Relaxed structures: Nb8N

In Nb8N, one Nb atom in 32 (14-fold site) was replaced by Ti, Ta or W. All runs used one cell of 36 atoms, in which the atoms and the lattice relaxed.

Ti substituting for Nb (14-fold site) in Nb8N (P42/mnm), 1 in 32, relaxed in r2SCAN:
{"group": "Amm2", "cell": {"a": 6.509, "b": 13.588, "c": 13.57}, "sites": [["N", "2a", 0, 0, 0.0034], ["N", "2b", 0.5, 0, 0.0004], ["N", "4c", 0.2496, 0, 0.4998], ["Nb", "2a", 0, 0, 0.3867], ["Nb", "2a", 0, 0, 0.6117], ["Nb", "2a", 0, 0, 0.8476], ["Nb", "2b", 0.5, 0, 0.1541], ["Nb", "2b", 0.5, 0, 0.3881], ["Nb", "2b", 0.5, 0, 0.6118], ["Nb", "2b", 0.5, 0, 0.8466], ["Nb", "4d", 0, 0.2429, 0.1285], ["Nb", "4d", 0, 0.2445, 0.8716], ["Nb", "4e", 0.5, 0.2439, 0.8714], ["Nb", "4e", 0.5, 0.244, 0.1291], ["Nb", "8f", 0.2495, 0.1288, 0.2551], ["Nb", "8f", 0.2496, 0.1113, 0.9995], ["Nb", "8f", 0.2496, 0.1535, 0.5], ["Nb", "8f", 0.2497, 0.1287, 0.7449], ["Ti", "2a", 0, 0, 0.151]]}

Ti substituting for Nb (14-fold site) in Nb8N (P42/mnm), 1 in 32, relaxed in PBEsol:
{"group": "Amm2", "cell": {"a": 6.459, "b": 13.461, "c": 13.444}, "sites": [["N", "2a", 0, 0, 0.0035], ["N", "2b", 0.5, 0, 0.0004], ["N", "4c", 0.2495, 0, 0.4997], ["Nb", "2a", 0, 0, 0.3874], ["Nb", "2a", 0, 0, 0.6112], ["Nb", "2a", 0, 0, 0.8472], ["Nb", "2b", 0.5, 0, 0.1549], ["Nb", "2b", 0.5, 0, 0.3887], ["Nb", "2b", 0.5, 0, 0.6112], ["Nb", "2b", 0.5, 0, 0.846], ["Nb", "4d", 0, 0.2431, 0.1288], ["Nb", "4d", 0, 0.2444, 0.8712], ["Nb", "4e", 0.5, 0.2439, 0.1291], ["Nb", "4e", 0.5, 0.2439, 0.8709], ["Nb", "8f", 0.2493, 0.1289, 0.255], ["Nb", "8f", 0.2496, 0.1542, 0.4999], ["Nb", "8f", 0.2497, 0.1289, 0.7447], ["Nb", "8f", 0.2499, 0.1107, 0.9998], ["Ti", "2a", 0, 0, 0.1521]]}

Ti substituting for Nb (14-fold site) in Nb8N (P42/mnm), 1 in 32, relaxed in HSE06:
{"group": "Amm2", "cell": {"a": 6.494, "b": 13.52, "c": 13.493}, "sites": [["N", "2a", 0, 0, 0.0032], ["N", "2b", 0.5, 0, 0.0002], ["N", "4c", 0.2496, 0, 0.4999], ["Nb", "2a", 0, 0, 0.3872], ["Nb", "2a", 0, 0, 0.611], ["Nb", "2a", 0, 0, 0.8471], ["Nb", "2b", 0.5, 0, 0.1541], ["Nb", "2b", 0.5, 0, 0.3888], ["Nb", "2b", 0.5, 0, 0.6112], ["Nb", "2b", 0.5, 0, 0.8462], ["Nb", "4d", 0, 0.2425, 0.1287], ["Nb", "4d", 0, 0.2448, 0.8716], ["Nb", "4e", 0.5, 0.2439, 0.8716], ["Nb", "4e", 0.5, 0.2442, 0.1294], ["Nb", "8f", 0.2495, 0.1536, 0.5001], ["Nb", "8f", 0.2495, 0.1291, 0.255], ["Nb", "8f", 0.2497, 0.1106, 0.9991], ["Nb", "8f", 0.2498, 0.1289, 0.7453], ["Ti", "2a", 0, 0, 0.1507]]}

Ta substituting for Nb (14-fold site) in Nb8N (P42/mnm), 1 in 32, relaxed in r2SCAN:
{"group": "Amm2", "cell": {"a": 6.526, "b": 13.589, "c": 13.575}, "sites": [["N", "2a", 0, 0, 0.0009], ["N", "2b", 0.5, 0, 0.9999], ["N", "4c", 0.2494, 0, 0.4997], ["Nb", "2a", 0, 0, 0.3873], ["Nb", "2a", 0, 0, 0.6115], ["Nb", "2a", 0, 0, 0.8469], ["Nb", "2b", 0.5, 0, 0.1537], ["Nb", "2b", 0.5, 0, 0.3886], ["Nb", "2b", 0.5, 0, 0.6114], ["Nb", "2b", 0.5, 0, 0.8462], ["Nb", "4d", 0, 0.244, 0.1287], ["Nb", "4d", 0, 0.2445, 0.8716], ["Nb", "4e", 0.5, 0.2443, 0.8716], ["Nb", "4e", 0.5, 0.2448, 0.1285], ["Nb", "8f", 0.2496, 0.1536, 0.5], ["Nb", "8f", 0.2498, 0.1285, 0.7447], ["Nb", "8f", 0.2505, 0.129, 0.2554], ["Nb", "8f", 0.2506, 0.1117, 0], ["Ta", "2a", 0, 0, 0.1532]]}

Ta substituting for Nb (14-fold site) in Nb8N (P42/mnm), 1 in 32, relaxed in PBEsol:
{"group": "Amm2", "cell": {"a": 6.469, "b": 13.472, "c": 13.461}, "sites": [["N", "2a", 0, 0, 0.0005], ["N", "2b", 0.5, 0, 0.9999], ["N", "4c", 0.2494, 0, 0.4998], ["Nb", "2a", 0, 0, 0.388], ["Nb", "2a", 0, 0, 0.611], ["Nb", "2a", 0, 0, 0.8462], ["Nb", "2b", 0.5, 0, 0.1543], ["Nb", "2b", 0.5, 0, 0.3891], ["Nb", "2b", 0.5, 0, 0.6109], ["Nb", "2b", 0.5, 0, 0.8457], ["Nb", "4d", 0, 0.2439, 0.129], ["Nb", "4d", 0, 0.2443, 0.8712], ["Nb", "4e", 0.5, 0.2441, 0.8713], ["Nb", "4e", 0.5, 0.2446, 0.1288], ["Nb", "8f", 0.2496, 0.1542, 0.5], ["Nb", "8f", 0.2499, 0.1288, 0.7445], ["Nb", "8f", 0.2504, 0.1112, 0], ["Nb", "8f", 0.2506, 0.1293, 0.2556], ["Ta", "2a", 0, 0, 0.1539]]}

Ta substituting for Nb (14-fold site) in Nb8N (P42/mnm), 1 in 32, relaxed in HSE06:
{"group": "Amm2", "cell": {"a": 6.512, "b": 13.514, "c": 13.504}, "sites": [["N", "2a", 0, 0, 0.0005], ["N", "2b", 0.5, 0, 0.9999], ["N", "4c", 0.2494, 0, 0.4998], ["Nb", "2a", 0, 0, 0.3881], ["Nb", "2a", 0, 0, 0.6109], ["Nb", "2a", 0, 0, 0.8465], ["Nb", "2b", 0.5, 0, 0.1539], ["Nb", "2b", 0.5, 0, 0.3893], ["Nb", "2b", 0.5, 0, 0.6107], ["Nb", "2b", 0.5, 0, 0.846], ["Nb", "4d", 0, 0.2443, 0.1288], ["Nb", "4d", 0, 0.2449, 0.8715], ["Nb", "4e", 0.5, 0.2448, 0.8716], ["Nb", "4e", 0.5, 0.2452, 0.1286], ["Nb", "8f", 0.2496, 0.1538, 0.5001], ["Nb", "8f", 0.2498, 0.1286, 0.7451], ["Nb", "8f", 0.2506, 0.111, 0.9998], ["Nb", "8f", 0.2507, 0.1292, 0.2552], ["Ta", "2a", 0, 0, 0.1534]]}

W substituting for Nb (14-fold site) in Nb8N (P42/mnm), 1 in 32, relaxed in r2SCAN:
{"group": "Amm2", "cell": {"a": 6.521, "b": 13.577, "c": 13.544}, "sites": [["N", "2a", 0, 0, 0.0025], ["N", "2b", 0.5, 0, 0.9997], ["N", "4c", 0.249, 0, 0.4998], ["Nb", "2a", 0, 0, 0.3867], ["Nb", "2a", 0, 0, 0.6119], ["Nb", "2a", 0, 0, 0.8477], ["Nb", "2b", 0.5, 0, 0.1534], ["Nb", "2b", 0.5, 0, 0.3881], ["Nb", "2b", 0.5, 0, 0.6115], ["Nb", "2b", 0.5, 0, 0.8461], ["Nb", "4d", 0, 0.2446, 0.8715], ["Nb", "4d", 0, 0.2447, 0.1284], ["Nb", "4e", 0.5, 0.245, 0.8716], ["Nb", "4e", 0.5, 0.245, 0.1285], ["Nb", "8f", 0.2476, 0.1266, 0.2537], ["Nb", "8f", 0.2496, 0.1289, 0.7451], ["Nb", "8f", 0.2497, 0.1536, 0.4994], ["Nb", "8f", 0.2501, 0.1116, 0.0017], ["W", "2a", 0, 0, 0.1533]]}

W substituting for Nb (14-fold site) in Nb8N (P42/mnm), 1 in 32, relaxed in PBEsol:
{"group": "Amm2", "cell": {"a": 6.464, "b": 13.464, "c": 13.431}, "sites": [["N", "2a", 0, 0, 0.0023], ["N", "2b", 0.5, 0, 0.9997], ["N", "4c", 0.249, 0, 0.4997], ["Nb", "2a", 0, 0, 0.3872], ["Nb", "2a", 0, 0, 0.6114], ["Nb", "2a", 0, 0, 0.8471], ["Nb", "2b", 0.5, 0, 0.1539], ["Nb", "2b", 0.5, 0, 0.3887], ["Nb", "2b", 0.5, 0, 0.6109], ["Nb", "2b", 0.5, 0, 0.8455], ["Nb", "4d", 0, 0.2444, 0.1288], ["Nb", "4d", 0, 0.2444, 0.8711], ["Nb", "4e", 0.5, 0.2447, 0.8713], ["Nb", "4e", 0.5, 0.2448, 0.1289], ["Nb", "8f", 0.2481, 0.1272, 0.254], ["Nb", "8f", 0.2496, 0.1542, 0.4995], ["Nb", "8f", 0.2497, 0.1292, 0.7449], ["Nb", "8f", 0.2501, 0.1111, 0.0015], ["W", "2a", 0, 0, 0.1538]]}

W substituting for Nb (14-fold site) in Nb8N (P42/mnm), 1 in 32, relaxed in HSE06:
{"group": "Amm2", "cell": {"a": 6.503, "b": 13.506, "c": 13.474}, "sites": [["N", "2a", 0, 0, 0.002], ["N", "2b", 0.5, 0, 0.9996], ["N", "4c", 0.249, 0, 0.4998], ["Nb", "2a", 0, 0, 0.3874], ["Nb", "2a", 0, 0, 0.6113], ["Nb", "2a", 0, 0, 0.8474], ["Nb", "2b", 0.5, 0, 0.1535], ["Nb", "2b", 0.5, 0, 0.3888], ["Nb", "2b", 0.5, 0, 0.6108], ["Nb", "2b", 0.5, 0, 0.8459], ["Nb", "4d", 0, 0.245, 0.8716], ["Nb", "4d", 0, 0.2453, 0.1284], ["Nb", "4e", 0.5, 0.2453, 0.8716], ["Nb", "4e", 0.5, 0.2455, 0.1286], ["Nb", "8f", 0.2476, 0.1265, 0.2533], ["Nb", "8f", 0.2496, 0.1289, 0.7455], ["Nb", "8f", 0.2496, 0.1537, 0.4994], ["Nb", "8f", 0.2501, 0.111, 0.0018], ["W", "2a", 0, 0, 0.1533]]}
